Relaxed structures: P-3m1 MgBr2(0001) on P42/mnm SnO2(100)

5 cells of MgBr2(0001) on 4 of SnO2(100), with [1-100] along [001]; the film is strained by −0.6% and −3.2% in the plane and +1.4% along its normal. The learned potential PET-MAD placed the film on the substrate, for up to three pairs of terminations. DFT then relaxed up to 6 Å on each side of the interface, with the rest of the substrate held and the rest of the film rigid, and the same atoms of each slab alone.

The interface (30 Br, 15 Mg, 64 O and 32 Sn atoms), relaxed in r2SCAN+rVV10:
141
Lattice="-6.4097 0 0 -3.2048 -9.5039 0 0 0 50.4" pbc="T T F"
O -6.411 -7.779 6.591
O -3.206 -7.779 6.591
O -6.411 -3.027 6.591
O -3.206 -3.027 6.591
Sn -8.013 -7.183 7.626
Sn -4.808 -7.183 7.626
Sn -4.808 -2.431 7.626
Sn -1.603 -2.431 7.626
O -6.41 -6.079 8.485
O -3.205 -6.079 8.485
O -6.41 -1.327 8.485
O -3.205 -1.327 8.485
O -8.013 -8.531 9.143
O -4.809 -8.531 9.143
O -4.809 -3.779 9.143
O -1.604 -3.779 9.143
Sn -6.411 -9.499 10.027
Sn -3.206 -9.499 10.027
Sn -6.411 -4.747 10.027
Sn -3.206 -4.747 10.027
O -8.013 -5.681 10.935
O -4.809 -5.681 10.935
O -4.809 -0.93 10.935
O -1.604 -0.93 10.935
O -6.41 -8.053 11.487
O -3.205 -8.053 11.487
O -6.41 -3.301 11.487
O -3.205 -3.301 11.487
Sn -8.012 -7.128 12.399
Sn -4.807 -7.128 12.399
Sn -4.807 -2.376 12.399
Sn -1.602 -2.376 12.399
O -6.41 -6.204 13.323
O -3.205 -6.204 13.323
O -6.41 -1.452 13.323
O -3.205 -1.452 13.323
O -8.012 -8.58 13.852
O -4.807 -8.58 13.852
O -4.807 -3.828 13.852
O -1.602 -3.828 13.852
Sn -6.41 -4.752 14.775
Sn -3.205 -4.752 14.775
Sn -3.205 0 14.775
Sn 0 0 14.775
O -8.012 -5.676 15.699
O -4.807 -5.676 15.699
O -4.807 -0.923 15.699
O -1.602 -0.923 15.699
O -6.41 -8.052 16.228
O -3.205 -8.052 16.228
O -6.41 -3.3 16.228
O -3.205 -3.3 16.228
Sn -8.012 -7.128 17.151
Sn -4.807 -7.128 17.151
Sn -4.807 -2.376 17.151
Sn -1.602 -2.376 17.151
O -6.41 -6.204 18.075
O -3.205 -6.204 18.075
O -6.41 -1.452 18.075
O -3.205 -1.452 18.075
O -8.012 -8.58 18.604
O -4.807 -8.58 18.604
O -4.807 -3.828 18.604
O -1.602 -3.828 18.604
Sn -6.41 -4.752 19.527
Sn -3.205 -4.752 19.527
Sn -3.205 0 19.527
Sn 0 0 19.527
O -8.012 -5.682 20.437
O -4.807 -5.682 20.436
O -4.807 -0.93 20.436
O -1.602 -0.93 20.437
O -6.41 -8.064 20.994
O -3.205 -8.065 20.994
O -6.41 -3.312 20.994
O -3.205 -3.313 20.995
Sn -8.013 -7.123 21.897
Sn -4.807 -7.123 21.897
Sn -4.807 -2.372 21.897
Sn -1.603 -2.371 21.897
O -6.41 -6.148 22.775
O -3.205 -6.145 22.771
O -6.41 -1.395 22.773
O -3.205 -1.394 22.774
O -8.014 -8.445 23.45
O -4.806 -8.445 23.45
O -4.809 -3.693 23.449
O -1.601 -3.692 23.45
Sn -6.41 -4.813 24.295
Sn -3.205 -4.809 24.29
Sn -6.41 -0.061 24.291
Sn -3.205 -0.057 24.294
O -8.016 -5.444 25.306
O -4.804 -5.441 25.309
O -4.807 -0.691 25.308
O -1.604 -0.691 25.308
Br -6.424 -8.539 27.998
Br -3.221 -6.668 28.018
Br -3.215 -2.856 27.985
Br -6.43 -4.729 28.057
Br -6.431 -0.957 28.07
Mg -7.496 -6.652 29.544
Mg -4.278 -4.75 29.537
Mg -4.284 -0.952 29.533
Mg -4.28 -8.548 29.556
Mg -1.083 -2.847 29.574
Br -8.54 -8.55 31.078
Br -5.348 -6.651 31.07
Br -2.149 -4.752 31.078
Br -5.33 -2.851 31.082
Br -2.156 -0.944 31.075
Br -6.378 -8.549 34.36
Br -3.173 -6.648 34.36
Br -6.378 -4.747 34.36
Br -3.173 -2.847 34.36
Br -6.378 -0.946 34.36
Mg -4.235 -8.549 35.883
Mg -7.44 -6.648 35.883
Mg -4.235 -4.747 35.883
Mg -1.03 -2.846 35.883
Mg -4.235 -0.945 35.883
Br -8.503 -8.549 37.404
Br -5.298 -6.648 37.404
Br -2.093 -4.747 37.404
Br -5.298 -2.847 37.404
Br -2.093 -0.946 37.404
Br -6.353 -8.554 40.714
Br -3.149 -6.653 40.714
Br -6.353 -4.752 40.714
Br -3.149 -2.852 40.714
Br -6.353 -0.951 40.714
Mg -4.211 -8.553 42.238
Mg -7.416 -6.653 42.238
Mg -4.211 -4.752 42.238
Mg -1.006 -2.851 42.238
Mg -4.211 -0.95 42.238
Br -8.473 -8.554 43.768
Br -5.268 -6.653 43.768
Br -2.063 -4.752 43.768
Br -5.268 -2.851 43.768
Br -2.063 -0.95 43.768

The strained slab of P-3m1 MgBr2(0001) alone (30 Br and 15 Mg atoms), relaxed in r2SCAN+rVV10:
45
Lattice="-6.4097 0 0 -3.2048 -9.5039 0 0 0 28.8" pbc="T T F"
Br -6.432 -8.544 6.525
Br -3.227 -6.641 6.523
Br -6.433 -4.742 6.523
Br -3.223 -2.84 6.523
Br -6.431 -0.941 6.524
Mg -4.287 -8.54 8.052
Mg -7.493 -6.639 8.053
Mg -4.286 -4.738 8.053
Mg -1.08 -2.84 8.055
Mg -4.285 -0.939 8.053
Br -8.549 -8.543 9.575
Br -5.346 -6.641 9.575
Br -2.141 -4.742 9.579
Br -5.345 -2.842 9.577
Br -2.139 -0.941 9.577
Br -6.38 -8.541 12.869
Br -3.175 -6.64 12.869
Br -6.379 -4.739 12.869
Br -3.175 -2.839 12.869
Br -6.38 -0.938 12.869
Mg -4.237 -8.541 14.392
Mg -7.442 -6.64 14.392
Mg -4.237 -4.739 14.392
Mg -1.032 -2.838 14.392
Mg -4.237 -0.937 14.392
Br -8.505 -8.541 15.913
Br -5.3 -6.64 15.913
Br -2.095 -4.74 15.913
Br -5.3 -2.839 15.913
Br -2.095 -0.938 15.913
Br -6.355 -8.546 19.223
Br -3.151 -6.645 19.223
Br -6.355 -4.745 19.223
Br -3.151 -2.844 19.223
Br -6.355 -0.943 19.223
Mg -4.213 -8.546 20.747
Mg -7.418 -6.645 20.747
Mg -4.213 -4.744 20.747
Mg -1.008 -2.843 20.747
Mg -4.213 -0.942 20.747
Br -8.475 -8.546 22.277
Br -5.27 -6.645 22.277
Br -2.065 -4.744 22.277
Br -5.27 -2.843 22.277
Br -2.065 -0.943 22.277
